Relaxed structures: bilayer TaPtTe5

The layers stand free in vacuum.

One layer alone (2 Pt, 2 Ta and 10 Te atoms), relaxed in r2SCAN+rVV10:
14
Lattice="3.7506 0 0 0 15.4696 0 0 0 25.92" pbc="T T F"
Te 1.875 3.867 14.166
Te 0 1.278 14.926
Te 0 6.456 14.926
Te 1.875 10.006 14.954
Te 1.875 13.198 14.954
Ta 0 3.867 16.311
Pt 1.875 0 16.371
Pt 1.875 7.735 16.371
Ta 0 11.602 16.432
Te 1.875 2.272 17.79
Te 1.875 5.463 17.79
Te 0 9.013 17.817
Te 0 14.191 17.817
Te 1.875 11.602 18.577
